Relaxed structures: InAs/In0.1875Al0.8125As0.375Sb0.625 on InP(001)

Each layer is strained to the substrate's lattice, and an alloy is one quasirandom cell.

Bulk In0.1875Al0.8125As0.375Sb0.625, strained in its (001) plane (13 Al, 6 As, 3 In and 10 Sb atoms), relaxed in r2SCAN+rVV10:
32
Lattice="8.3226 0 0 0 8.3226 0 0 0 12.3986" pbc="T T T"
In 4.092 4.14 0.689
Al 4.157 0.011 0.787
Al 0.112 4.131 0.864
Al 0 0.016 0.961
As 6.213 0.012 2.247
As 2.106 0.003 2.254
As 2.043 4.159 2.35
Sb 6.298 4.153 2.382
Al 2.062 2.057 3.676
Al 2.062 6.269 3.675
Al 6.254 1.923 3.782
Al 6.258 6.404 3.782
Sb 4.13 1.957 5.273
Sb 4.124 6.376 5.287
Sb 0.022 2.039 5.372
Sb 0.035 6.292 5.393
In 4.199 4.159 6.889
Al 4.057 0.018 7.02
Al 8.293 4.153 6.954
Al 0.11 0.02 7.059
Sb 6.225 0.001 8.547
As 2.104 0.098 8.484
Sb 2.035 4.07 8.567
Sb 6.289 4.169 8.678
Al 2.164 1.939 10.101
In 2.134 6.364 10.096
Al 6.155 2.037 10.218
Al 6.152 6.291 10.225
As 4.123 1.939 11.61
Sb 0.038 2.029 11.685
As 4.204 6.371 11.695
Sb 8.269 6.273 11.777

A superlattice of the two layers (20 Al, 33 As, 28 In and 15 Sb atoms), relaxed in r2SCAN:
96
Lattice="8.3226 0 0 0 8.3226 0 0 0 37.5189" pbc="T T T"
In 8.318 4.165 0.729
In 4.164 4.167 0.771
In 0.032 8.315 0.807
In 4.131 8.313 0.815
As 2.068 4.164 2.337
As 6.253 4.162 2.339
As 2.078 8.317 2.412
As 6.246 8.318 2.351
In 2.077 2.101 3.95
In 6.246 2.081 3.931
In 6.246 6.239 3.936
In 2.077 6.219 3.958
As 4.167 2.085 5.518
As 8.318 2.084 5.527
As 4.167 6.236 5.522
As 8.317 6.237 5.532
In 0.001 0 7.109
In 4.162 0 7.1
In 4.166 4.16 7.106
In 8.32 4.159 7.114
As 2.084 0 8.691
As 6.24 0 8.69
As 2.086 4.161 8.686
As 6.239 4.161 8.688
In 2.086 2.084 10.272
In 6.239 2.085 10.268
In 2.086 6.239 10.272
In 6.239 6.238 10.268
As 8.321 2.099 11.844
As 8.321 6.225 11.844
As 4.166 2.088 11.859
As 4.166 6.237 11.86
In 4.177 0.002 13.432
In 8.311 0.001 13.392
In 0 4.161 13.455
In 4.164 4.162 13.454
As 2.063 0.003 14.96
As 6.265 0.002 15.008
As 2.083 4.162 15.042
As 6.242 4.162 15.05
In 2.063 2.044 16.579
In 6.263 2.066 16.615
In 2.062 6.283 16.573
In 6.263 6.26 16.613
As 4.144 6.363 18.149
As 4.146 1.964 18.157
As 0.02 2.074 18.229
As 0.022 6.253 18.222
Al 0.083 4.167 19.553
In 4.092 4.167 19.577
Al 0.014 8.322 19.586
Al 4.146 8.321 19.627
As 2.05 0.001 21.007
As 6.268 8.314 20.975
As 1.969 4.167 21.114
Sb 6.344 4.176 21.171
Al 2.021 2.058 22.429
Al 2.021 6.272 22.437
Al 6.284 1.91 22.514
Al 6.287 6.422 22.559
Sb 4.133 1.955 23.983
Sb 4.117 6.381 24.018
Sb 0.012 2.037 24.153
Sb 0.034 6.295 24.193
In 4.207 4.155 25.62
Al 8.29 4.149 25.733
Al 0.111 0.026 25.84
Al 4.058 0.025 25.755
As 2.116 0.1 27.24
Sb 6.217 0.002 27.304
Sb 2.048 4.065 27.321
Sb 6.28 4.168 27.444
Al 2.166 1.936 28.861
In 2.132 6.364 28.853
Al 6.155 2.033 28.979
Al 6.153 6.295 28.988
As 4.123 1.934 30.363
Sb 0.041 2.016 30.452
As 4.203 6.375 30.451
Sb 8.27 6.284 30.552
In 4.091 4.136 31.829
Al 4.161 0.013 31.943
Al 0.124 4.126 32.018
Al 8.321 0.019 32.16
As 2.134 0.003 33.432
As 6.187 0.021 33.439
Sb 6.295 4.138 33.511
As 2.056 4.154 33.504
Al 2.096 6.258 34.841
Al 2.097 2.06 34.852
Al 6.222 6.369 34.925
Al 6.218 1.949 34.97
Sb 0.028 2.038 36.478
Sb 4.125 2.058 36.516
Sb 0.02 6.281 36.458
Sb 4.136 6.261 36.492
